Relaxed point defects in Na2Ti3O7 (P21/m)

Each is one defect in a periodic cell, named by the atoms that it adds and removes. Nearby atoms may have rearranged, and its site needn't be the most stable one. Unless it was free, the lattice is the bulk crystal's, which may come from another functional.

Al in place of one Ti atom (AlNa16O56Ti23, charge +1), loosely relaxed in r2SCAN:
96
Lattice="7.2901 0 8.4595 1.8452 7.5698 -8.3524 -1.8452 7.5698 8.3524" pbc="T T T"
Na 2.339 8.515 -4.151
O 3.997 6.598 -3.694
O 1.429 6.631 -2.723
O 1.429 10.399 -2.722
Ti 3.424 6.628 -2.059
Ti 3.424 10.401 -2.059
O 3.247 4.737 -1.604
O 3.23 8.514 -1.606
Ti 0.39 2.823 -1.209
Ti 0.407 6.606 -1.241
O 5.178 6.641 -1.197
Ti 0.407 10.422 -1.24
O 0.537 4.728 -0.704
O 0.514 8.514 -0.654
O 0.538 12.301 -0.704
O 2.283 2.836 -0.06
O 2.251 6.631 -0.112
Ti 6.608 6.617 -0.141
O 2.25 10.397 -0.111
O 6.84 8.514 0.214
Ti 2.489 4.746 0.275
Ti 2.507 8.514 0.274
Ti 2.489 12.282 0.275
O 8.56 6.62 0.82
O 3.929 4.768 1.301
O 3.942 8.514 1.296
O 3.929 12.26 1.301
Ti 8.697 8.514 1.356
O 5.865 6.607 1.722
O 5.865 10.421 1.722
O 1.277 0.944 1.885
O 1.304 4.717 1.859
O 1.281 8.514 1.871
O 1.303 12.312 1.859
Ti 5.685 4.663 2.145
Ti 5.709 8.514 2.162
Na 2.946 2.923 2.591
Na 2.946 14.105 2.591
Na 3.241 6.628 2.738
Na 3.242 10.4 2.737
O 7.685 4.708 2.826
O 7.668 8.514 2.841
O 5.136 4.667 3.79
O 5.1 8.515 3.783
O 5.136 12.362 3.79
Na 0.553 4.733 4.177
Na 0.593 8.517 4.213
Na 0.552 12.296 4.177
Na 6.864 3.019 4.308
Na 6.731 6.62 4.265
Na 6.731 10.412 4.264
O 2.153 2.862 4.659
O 2.119 6.635 4.671
O 2.119 10.397 4.671
Na 3.996 4.697 5.699
O -0.408 6.62 5.669
O -0.408 10.41 5.67
Na 4.001 12.334 5.703
Na 4.083 8.515 5.755
Na 4.393 0.945 5.916
Ti 1.555 6.623 6.313
Ti 1.555 10.407 6.313
O 5.966 2.777 6.608
O 5.973 6.658 6.597
O 5.973 10.371 6.597
O 5.967 14.252 6.608
O 1.401 4.722 6.747
O 1.419 8.515 6.81
Ti -1.455 6.636 7.143
O 3.333 6.608 7.128
O 3.333 10.421 7.128
O 3.333 2.818 7.155
O -1.271 8.514 7.693
Ti 4.783 6.583 8.142
Ti 4.784 10.446 8.143
Ti 4.762 2.841 8.211
O 0.438 6.622 8.292
O 5.009 4.729 8.555
O 4.929 8.514 8.645
O 5.009 12.3 8.555
Ti 0.647 8.514 8.685
O 6.714 2.839 9.172
O 6.715 6.629 9.167
O 6.715 10.399 9.167
Ti 6.914 8.514 9.64
Ti 6.872 4.733 9.701
Ti 6.872 12.295 9.701
O 2.031 8.514 9.867
O 3.966 6.651 9.985
O 3.967 10.376 9.987
Al 3.788 8.513 10.104
Ti 3.839 4.795 10.498
O 5.84 4.749 11.178
O 5.963 8.515 11.343
O 4.544 8.512 11.791
Na 5.019 6.439 12.661

Al in place of one Ti atom (AlNa16O56Ti23, charge +3), loosely relaxed in r2SCAN:
96
Lattice="7.2901 0 8.4595 1.8452 7.5698 -8.3524 -1.8452 7.5698 8.3524" pbc="T T T"
Na 2.333 8.515 -4.147
O 4.028 6.573 -3.679
O 1.434 6.605 -2.749
O 1.433 10.423 -2.75
Ti 3.436 6.614 -2.054
Ti 3.436 10.415 -2.053
O 3.25 4.729 -1.588
O 3.248 8.514 -1.63
Ti 0.442 6.582 -1.267
Ti 0.442 10.446 -1.268
Ti 0.386 2.821 -1.19
O 5.173 6.63 -1.188
O 0.538 4.731 -0.698
O 0.532 8.514 -0.714
O 0.537 12.297 -0.699
O 0.57 0.945 -0.646
Ti 6.615 6.62 -0.154
O 2.247 6.633 -0.127
O 2.246 10.396 -0.128
O 2.28 2.841 -0.039
Ti 2.545 8.514 0.24
O 6.842 8.514 0.221
Ti 2.487 4.749 0.287
Ti 2.488 12.279 0.288
O 8.559 6.614 0.834
O 3.943 4.74 1.306
O 3.96 8.513 1.272
O 3.942 12.286 1.308
Ti 8.687 8.514 1.37
O 5.866 6.607 1.725
O 5.867 10.422 1.724
O 1.297 8.514 1.849
O 1.264 0.945 1.899
O 1.302 4.738 1.861
O 1.301 12.29 1.861
Ti 5.687 4.712 2.159
Ti 5.714 8.515 2.17
Na 2.928 2.914 2.591
Na 2.93 14.114 2.592
O 7.671 4.664 2.825
Na 3.259 6.641 2.756
Na 3.261 10.384 2.752
O 7.653 8.514 2.851
O 5.148 4.727 3.801
O 5.072 8.515 3.773
O 5.149 12.302 3.801
Na 0.553 4.739 4.18
Na 0.693 8.517 4.213
Na 0.55 12.285 4.179
Na 6.703 6.64 4.278
Na 6.702 10.391 4.278
Na 6.829 3.093 4.387
O 2.181 2.885 4.673
O 2.158 6.644 4.719
O 2.161 10.385 4.717
Na 3.909 4.723 5.648
Na 3.91 12.308 5.647
O -0.4 6.619 5.687
Na 4.018 8.515 5.718
O -0.399 10.41 5.687
Na 4.213 0.947 5.903
Ti 1.536 6.626 6.348
Ti 1.536 10.403 6.347
O 5.972 2.78 6.613
O 5.978 6.643 6.592
O 5.977 10.385 6.59
O 5.972 14.251 6.613
O 1.404 4.73 6.765
O 1.405 8.514 6.838
O 3.328 2.83 7.166
Ti -1.458 6.638 7.162
O 3.32 6.62 7.176
O 3.319 10.409 7.177
Ti 4.831 6.569 8.107
Ti 4.833 10.46 8.105
Ti 4.77 2.839 8.2
O 0.433 6.617 8.313
O 5.011 4.735 8.572
O 4.945 8.515 8.622
O 5.01 12.294 8.572
Ti 0.6 8.514 8.684
O 6.715 2.845 9.186
O 6.7 6.643 9.171
O 6.699 10.385 9.17
Ti 6.998 8.513 9.515
Ti 6.869 4.725 9.708
Ti 6.869 12.303 9.706
O 1.999 8.513 9.871
O 3.922 6.679 10.015
Al 3.734 8.512 9.965
O 3.915 10.348 10.014
Ti 3.841 4.749 10.511
O 5.828 4.792 11.178
O 6.061 8.516 11.384
O 4.708 8.525 11.571
Na 4.987 6.366 12.735

Al in place of one Ti atom (AlNa16O56Ti23, atomic moments summing to 0.8 μB), loosely relaxed in r2SCAN:
96
Lattice="7.2901 0 8.4595 1.8452 7.5698 -8.3524 -1.8452 7.5698 8.3524" pbc="T T T"
Na 2.403 8.515 -4.193
O 4.003 6.645 -3.681
O 1.43 6.631 -2.711
O 1.43 10.398 -2.712
Ti 3.405 6.624 -2.048
Ti 3.405 10.405 -2.049
O 3.242 4.732 -1.613
O 3.242 8.514 -1.586
Ti 0.406 2.826 -1.234
Ti 0.403 6.623 -1.222
O 5.173 6.626 -1.191
Ti 0.403 10.405 -1.223
O 0.543 4.726 -0.709
O 0.532 8.514 -0.672
O 0.543 12.302 -0.709
Ti 6.627 6.63 -0.177
O 2.282 2.832 -0.098
O 2.262 6.622 -0.096
O 2.262 10.405 -0.097
O 6.857 8.514 0.219
Ti 2.498 4.719 0.297
Ti 2.48 8.514 0.302
Ti 2.498 12.308 0.296
O 8.578 6.623 0.805
O 3.958 4.742 1.295
O 3.931 8.513 1.326
Ti 8.729 8.514 1.339
O 3.957 12.285 1.296
O 5.878 6.62 1.715
O 5.878 10.407 1.715
O 1.32 0.944 1.859
O 1.309 4.749 1.853
O 1.272 8.514 1.881
O 1.309 12.279 1.853
Ti 5.728 4.698 2.149
Ti 5.714 8.514 2.164
Na 3.211 6.607 2.71
Na 3.208 10.417 2.709
Na 3.396 2.839 2.79
O 7.701 4.741 2.822
O 7.705 8.514 2.826
Na 3.395 14.188 2.789
O 5.131 4.665 3.783
O 5.156 8.513 3.805
O 5.13 12.362 3.783
Na 6.788 2.846 4.212
Na 0.557 4.727 4.166
Na 0.524 8.512 4.181
Na 0.556 12.302 4.166
Na 6.762 6.621 4.279
Na 6.761 10.408 4.28
O 2.158 2.815 4.671
O 2.13 6.625 4.661
O 2.129 10.404 4.661
O -0.413 6.641 5.631
O -0.413 10.388 5.631
Na 4.066 0.945 5.729
Na 4.09 4.726 5.756
Na 4.113 8.513 5.774
Na 4.087 12.304 5.756
Ti 1.566 6.626 6.303
Ti 1.565 10.402 6.303
O 5.97 2.8 6.591
O 5.967 6.649 6.61
O 5.967 10.378 6.61
O 5.97 14.228 6.591
O 1.397 4.726 6.74
O 1.43 8.514 6.778
Ti -1.439 6.632 7.118
O 3.332 6.597 7.143
O 3.332 10.431 7.143
O 3.328 2.833 7.161
O -1.268 8.514 7.665
Ti 4.782 2.828 8.175
Ti 4.774 6.602 8.175
Ti 4.774 10.426 8.175
O 0.437 6.626 8.255
O 5.012 4.723 8.554
O 4.924 8.514 8.615
O 5.012 12.304 8.554
Ti 0.69 8.514 8.695
O 6.732 2.835 9.157
O 6.717 6.625 9.166
O 6.717 10.403 9.166
Ti 6.881 4.727 9.685
O 2.156 8.514 9.734
Ti 6.852 8.514 9.713
Ti 6.882 12.301 9.684
O 4.031 6.634 10.057
O 4.032 10.394 10.057
Al 3.953 8.514 10.297
Ti 3.882 4.759 10.502
O 5.855 4.717 11.175
O 5.732 8.514 11.164
O 3.216 8.514 11.987
Na 4.942 6.613 12.564

Al in place of one Ti atom (AlNa16O56Ti23, charge +2, atomic moments summing to 0.8 μB), loosely relaxed in r2SCAN:
96
Lattice="7.2901 0 8.4595 1.8452 7.5698 -8.3524 -1.8452 7.5698 8.3524" pbc="T T T"
Na 2.333 8.516 -4.146
O 4.036 6.588 -3.676
O 1.435 6.608 -2.749
O 1.436 10.42 -2.749
Ti 3.427 6.613 -2.054
Ti 3.428 10.415 -2.053
O 3.247 4.73 -1.601
O 3.248 8.514 -1.624
Ti 0.427 6.569 -1.268
Ti 0.427 10.459 -1.268
Ti 0.389 2.816 -1.196
O 5.166 6.624 -1.176
O 0.535 4.724 -0.704
O 0.529 8.514 -0.72
O 0.535 12.304 -0.704
O 2.276 2.84 -0.052
O 2.246 6.635 -0.127
Ti 6.613 6.618 -0.143
O 2.246 10.393 -0.127
Ti 2.541 8.513 0.248
O 6.838 8.514 0.225
Ti 2.489 4.748 0.284
Ti 2.488 12.28 0.284
O 8.562 6.617 0.831
O 3.936 4.758 1.3
O 3.951 8.512 1.285
O 3.935 12.271 1.302
Ti 8.695 8.514 1.365
O 5.868 6.602 1.727
O 5.867 10.425 1.728
O 1.274 8.514 1.849
O 1.271 0.945 1.896
O 1.308 4.729 1.861
O 1.306 12.299 1.861
Ti 5.686 4.669 2.145
Ti 5.721 8.513 2.169
Na 2.944 2.919 2.59
Na 2.94 14.114 2.591
O 7.689 4.691 2.832
Na 3.267 6.627 2.756
O 7.663 8.514 2.848
Na 3.267 10.39 2.751
O 5.139 4.706 3.79
O 5.086 8.514 3.777
O 5.139 12.326 3.79
Na 0.559 4.733 4.175
Na 0.69 8.517 4.215
Na 0.558 12.292 4.176
Na 6.719 6.623 4.253
Na 6.719 10.408 4.251
Na 6.822 3.157 4.406
O 2.191 2.871 4.676
O 2.137 6.636 4.693
O 2.138 10.393 4.693
Na 3.918 4.727 5.656
O -0.413 6.626 5.674
Na 4.031 8.516 5.722
O -0.412 10.402 5.675
Na 3.917 12.304 5.654
Na 4.18 0.945 5.932
Ti 1.542 6.626 6.325
Ti 1.543 10.404 6.325
O 5.966 2.783 6.616
O 5.978 6.638 6.595
O 5.979 10.391 6.595
O 5.966 14.246 6.614
O 1.402 4.729 6.752
O 1.415 8.514 6.823
O 3.321 2.836 7.178
Ti -1.457 6.642 7.154
O 3.326 6.618 7.155
O 3.325 10.411 7.155
O -1.276 8.514 7.702
Ti 4.798 6.57 8.126
Ti 4.799 10.459 8.125
Ti 4.768 2.841 8.211
O 0.431 6.619 8.3
O 5.011 4.733 8.576
O 4.946 8.514 8.625
O 5.011 12.296 8.575
Ti 0.618 8.514 8.684
O 6.717 2.841 9.184
O 6.714 6.642 9.175
O 6.713 10.386 9.175
Ti 6.991 8.514 9.474
Ti 6.873 4.726 9.708
Ti 6.872 12.302 9.708
O 2.004 8.514 9.872
O 3.969 6.687 10.025
Al 3.744 8.514 9.985
O 3.966 10.342 10.023
Ti 3.839 4.79 10.498
O 5.845 4.765 11.183
O 6.001 8.513 11.434
O 4.685 8.526 11.675
Na 4.981 6.31 12.744

Al in place of one Ti atom (AlNa40O140Ti59, charge -1), relaxed in r2SCAN:
240
Lattice="-10.9804 3.7849 8.2453 9.1353 11.3547 0.1071 -7.2901 11.3547 -8.4595" pbc="T T T"
O -0.437 19.872 -8.243
O 1.28 21.763 -7.64
Ti -7.666 12.3 -7.205
O -3.352 16.073 -7.141
Ti 1.432 19.873 -7.115
O -1.415 17.977 -6.745
O -1.413 21.762 -6.732
O -5.968 12.3 -6.62
O -5.985 16.076 -6.591
O 3.152 19.877 -6.485
Ti -1.592 16.077 -6.293
Ti -1.576 19.867 -6.294
Na -4.321 10.516 -5.877
Na -4.335 14.085 -5.882
Na -4.122 17.948 -5.771
O -8.726 12.298 -5.724
O 0.418 16.089 -5.632
O 0.405 19.864 -5.625
O -11.285 12.305 -4.766
O -2.193 12.3 -4.709
O -2.148 19.874 -4.659
O -2.123 16.114 -4.648
Na -6.77 8.51 -4.271
Na -6.785 12.3 -4.265
Na -9.673 14.201 -4.285
Na -6.773 16.093 -4.275
Na -6.769 19.892 -4.276
Na -0.566 10.503 -4.238
Na -0.56 14.095 -4.242
Na 2.37 16.072 -4.168
Na -0.533 17.958 -4.189
Na -0.531 21.761 -4.188
O -5.167 10.407 -3.803
O -5.164 14.195 -3.804
O -5.156 17.983 -3.801
O -5.152 21.78 -3.789
O 3.989 14.194 -3.688
O 3.978 17.979 -3.693
O -7.713 10.406 -2.829
Na -12.333 12.303 -2.801
Na -3.249 12.311 -2.764
O -7.71 14.191 -2.831
Na -12.32 16.08 -2.801
O -7.706 17.987 -2.827
O -7.707 21.772 -2.823
Na -3.198 4.721 -2.705
Na -3.224 8.532 -2.732
O 1.436 10.406 -2.721
O 1.436 14.187 -2.724
Na -3.235 16.062 -2.733
O 1.427 17.977 -2.722
Na -3.22 19.865 -2.714
Ti -5.725 6.62 -2.161
Ti -5.733 10.408 -2.164
Ti -14.851 14.222 -2.238
Ti -5.738 14.199 -2.166
Ti -5.733 17.979 -2.164
Ti -5.727 21.774 -2.15
O -10.458 10.407 -1.961
Ti 3.422 10.401 -2.046
O -10.453 14.203 -1.961
Ti 3.421 14.189 -2.05
O -10.45 17.975 -1.961
O -1.322 10.412 -1.858
O -1.322 14.182 -1.863
O -1.32 17.983 -1.855
O -1.314 2.819 -1.84
O -1.318 6.615 -1.848
O -5.887 8.514 -1.72
O -5.891 12.3 -1.725
O -5.887 16.088 -1.73
O -5.883 19.877 -1.721
O -5.886 23.669 -1.708
O 3.25 8.507 -1.609
O 3.258 12.296 -1.609
O 3.251 16.083 -1.613
O -13.084 14.189 -1.407
O -13.082 17.98 -1.411
O -3.959 6.623 -1.309
Ti -8.735 10.41 -1.335
O -3.962 10.411 -1.313
Ti -8.734 14.203 -1.333
O -3.963 14.188 -1.313
Ti -8.73 17.971 -1.331
O -3.962 17.978 -1.308
Ti -8.726 21.764 -1.328
O -3.961 21.765 -1.298
Ti 0.412 6.619 -1.223
Ti 0.408 10.406 -1.239
O 5.182 10.398 -1.195
Ti 0.407 14.19 -1.243
O 5.181 14.196 -1.196
Ti 0.405 17.977 -1.231
O -8.582 8.514 -0.81
O -8.582 12.3 -0.813
O -8.572 16.086 -0.826
O -8.58 19.873 -0.811
O -8.581 23.661 -0.803
O 0.552 4.726 -0.695
O 0.551 8.514 -0.704
O 0.554 12.298 -0.708
O 0.553 16.083 -0.71
Ti -11.64 10.406 -0.389
Ti -11.635 14.189 -0.378
Ti -11.633 17.982 -0.38
Ti -11.637 21.765 -0.389
Ti -2.495 2.832 -0.284
Ti -2.501 6.623 -0.292
Ti -2.503 10.41 -0.301
O -16.005 14.217 -0.293
Ti -2.505 14.188 -0.303
Ti -2.506 17.974 -0.295
O -6.859 6.62 -0.214
O -6.861 10.405 -0.212
Ti 6.641 10.413 -0.176
O -6.858 14.192 -0.213
O -6.856 17.981 -0.213
O -6.862 21.77 -0.211
O 2.271 6.616 -0.102
O 2.276 10.405 -0.106
O 2.276 14.19 -0.109
O -11.41 12.295 -0.003
Al -15.862 16.085 -0.009
O -11.425 16.085 0.018
O -11.41 19.875 -0.004
O -2.283 4.731 0.108
O -2.282 8.517 0.103
O -2.282 12.299 0.106
O -2.28 16.082 0.1
O -2.282 19.867 0.106
Ti -6.64 8.513 0.183
Ti -6.642 12.302 0.181
O 6.842 12.301 0.216
Ti -6.658 16.089 0.195
Ti -6.643 19.882 0.18
Ti -6.643 23.699 0.175
Ti 2.493 4.687 0.282
Ti 2.495 8.503 0.289
Ti 2.503 12.296 0.291
Ti 2.497 16.081 0.289
O -9.692 10.402 0.596
O -9.694 14.19 0.596
O -9.694 17.98 0.597
O -9.693 21.766 0.598
O -0.566 2.839 0.713
O -0.56 6.624 0.708
O -0.558 10.408 0.701
O -0.558 14.189 0.697
O -0.558 17.973 0.701
O -14.39 16.085 1.032
Ti -9.548 8.511 1.123
O -14.33 12.31 1.102
Ti -9.55 12.3 1.126
Ti -9.55 19.87 1.128
O -5.182 4.729 1.198
Ti -0.413 4.727 1.236
O -5.183 8.515 1.199
Ti -0.414 8.517 1.229
O -5.182 12.3 1.195
Ti -0.409 12.299 1.228
Ti -9.588 16.086 1.17
O -5.184 16.085 1.196
Ti -0.413 16.08 1.227
O -5.184 19.874 1.199
O 3.948 8.511 1.308
O 3.957 12.299 1.304
O -12.393 10.405 1.501
O -12.38 14.183 1.495
O -12.379 17.987 1.492
O -3.255 2.841 1.621
O -3.256 6.627 1.611
O -3.258 10.409 1.608
O -3.256 14.191 1.605
O -3.257 17.976 1.606
O -7.821 8.507 1.749
O -7.817 12.298 1.747
O -7.814 16.085 1.742
O -7.818 19.871 1.749
Ti -12.771 16.086 1.835
O 1.315 16.082 1.849
O 1.311 8.514 1.857
O 1.317 12.299 1.855
Ti -12.572 12.308 1.95
Ti -3.424 16.084 2.047
Ti -3.414 4.735 2.056
Ti -3.416 8.519 2.054
Ti -3.417 12.302 2.05
Ti -3.424 19.869 2.052
Ti 5.733 12.301 2.169
Na -5.943 6.609 2.614
O -10.568 8.509 2.613
Na -5.938 10.412 2.604
O -10.562 12.292 2.612
Na -5.946 14.198 2.596
Na -5.953 17.987 2.59
Na -5.968 21.793 2.582
O -1.439 4.737 2.729
O -1.436 8.519 2.722
Na 3.202 10.41 2.713
O -1.431 12.299 2.719
Na 3.206 14.186 2.727
O -10.505 16.082 2.672
O -1.431 16.08 2.718
O -13.118 8.505 3.586
O -13.103 12.272 3.596
O -3.991 4.74 3.692
O -3.99 8.521 3.692
O -3.986 12.302 3.69
O -3.983 16.081 3.688
Na -8.611 4.728 4.085
Na -8.61 8.495 4.087
Na -11.519 10.424 4.063
Na -8.627 12.303 4.083
Na -8.583 16.077 4.075
Na -2.378 6.64 4.187
Na -2.385 10.425 4.188
Na 0.538 12.319 4.197
Na -2.366 14.2 4.174
Na -2.374 17.984 4.173
O -6.999 2.877 4.576
O -7.003 6.582 4.575
O -7 10.388 4.562
O -6.992 14.181 4.561
O -9.557 6.627 5.528
O -9.553 10.402 5.529
Na -5.052 12.29 5.645
O -0.421 14.192 5.636
Na -5.04 8.501 5.657
Na -5.023 16.073 5.656
Ti -7.56 6.593 6.221
Ti -7.569 10.394 6.202
O -3.162 10.416 6.502
O -3.159 14.217 6.512
O -7.733 8.503 6.646
O -7.758 4.731 6.693
Ti -10.558 6.619 7.027
O -5.803 10.402 7.05
Ti -1.423 14.197 7.135
O -10.366 4.731 7.567
O -8.716 6.599 8.167
